Relaxed point defects in AlIn2B3O9 (P-3c1)

Each is one defect in a periodic cell, named by the atoms that it adds and removes. Nearby atoms may have rearranged, and its site needn't be the most stable one. Unless it was free, the lattice is the bulk crystal's, which may come from another functional.

One O vacancy (Al8B24In16O71), relaxed in HSE06:
119
Lattice="-9.3925 0 0 4.6963 -8.1342 0 0 0 15.0127" pbc="T T T"
Al 0.01 -8.122 0.012
Al -7.03 -4.027 0.022
Al -2.348 -4.042 -0.001
O -1.538 -7.871 1.133
O 3.165 -7.877 1.135
O -3.703 -6.899 1.132
O 0.995 -6.891 1.124
B -2.333 -6.752 1.092
B 2.363 -6.758 1.103
O -1.772 -5.497 1.117
O 2.932 -5.505 1.129
O -3.903 -3.79 1.124
O 0.806 -3.817 1.126
O -1.36 -2.826 1.126
B -4.714 -2.666 1.125
B 0.012 -2.697 1.095
O -4.111 -1.426 1.138
O 0.575 -1.443 1.103
O -6.08 -2.789 1.16
In -4.673 -5.384 2.377
In 0.019 -5.415 2.399
In -2.31 -1.346 2.406
In -7.145 -1.214 2.518
O -0.672 -6.957 3.738
O -3.005 -5.252 3.729
O 1.705 -5.256 3.743
O -0.951 -4.062 3.743
O -0.529 -1.17 3.743
O -5.225 -6.964 3.763
B -7.012 -4.064 3.754
O -5.647 -4.073 3.763
B -2.316 -4.071 3.753
O -7.701 -2.882 3.777
O -2.991 -2.878 3.763
O -5.368 -1.177 3.768
B -9.246 0 3.753
B -4.674 0 3.753
O -3.301 0 3.753
In -2.449 -6.92 4.988
In 2.386 -6.788 5.1
In 0.023 -2.75 5.13
In -4.677 -2.72 5.108
O -1.383 -5.345 6.347
O -4.121 -6.691 6.403
O 0.585 -6.708 6.368
B -0.018 -5.468 6.382
B -4.685 -5.437 6.412
O -6.057 -5.309 6.38
O -3.891 -4.317 6.38
O 0.794 -4.344 6.383
O -6.469 -2.637 6.389
O -1.764 -2.629 6.377
B -7.029 -1.383 6.415
B -2.333 -1.376 6.403
O -8.399 -1.235 6.374
O -3.702 -1.243 6.382
O -6.235 -0.263 6.373
O -1.531 -0.257 6.372
Al -2.333 -4.107 7.484
Al 2.348 -4.092 7.507
Al -4.686 -0.012 7.494
Al 0.009 -0.014 7.512
O -3.136 -7.916 8.622
O 1.559 -7.915 8.621
O -0.967 -6.927 8.619
O 3.727 -6.927 8.629
B -2.336 -6.795 8.593
B 2.357 -6.795 8.605
O -2.907 -5.544 8.624
O 1.787 -5.543 8.628
O -0.793 -3.85 8.615
O -5.488 -3.848 8.624
O -3.316 -2.864 8.618
O 1.375 -2.86 8.621
B -4.684 -2.729 8.597
B 0.005 -2.729 8.598
O -5.255 -1.475 8.619
O -0.563 -1.475 8.62
In -4.684 -5.428 9.909
In 0.005 -5.431 9.904
In -7.033 -1.364 9.906
In -2.343 -1.367 9.905
O -4.006 -6.951 11.263
O 0.69 -6.951 11.259
O -1.658 -5.25 11.258
O -6.351 -5.249 11.262
B -7.037 -4.068 11.259
O -3.707 -4.065 11.263
B -2.341 -4.066 11.26
O 0.989 -4.069 11.256
O -6.354 -2.884 11.261
O -1.654 -2.885 11.257
O -8.702 -1.183 11.256
O -4.006 -1.183 11.26
B -9.387 0 11.26
O -6.056 0 11.26
B -4.689 0 11.26
O -1.361 0 11.26
In -2.336 -6.771 12.613
In 2.353 -6.768 12.614
In -4.691 -2.703 12.615
In 0.013 -2.706 12.61
O -5.26 -6.659 13.899
O -0.559 -6.659 13.9
B -4.691 -5.405 13.921
B 0.012 -5.405 13.922
O -3.321 -5.275 13.898
O 1.381 -5.27 13.901
O -5.489 -4.284 13.904
O -0.792 -4.286 13.895
O -7.603 -2.59 13.895
O -2.909 -2.591 13.891
B -7.032 -1.339 13.926
B -2.339 -1.339 13.914
O -5.663 -1.207 13.9
O -0.969 -1.208 13.89
O -7.833 -0.218 13.897
O -3.138 -0.219 13.898
Al -4.687 -8.12 15.007
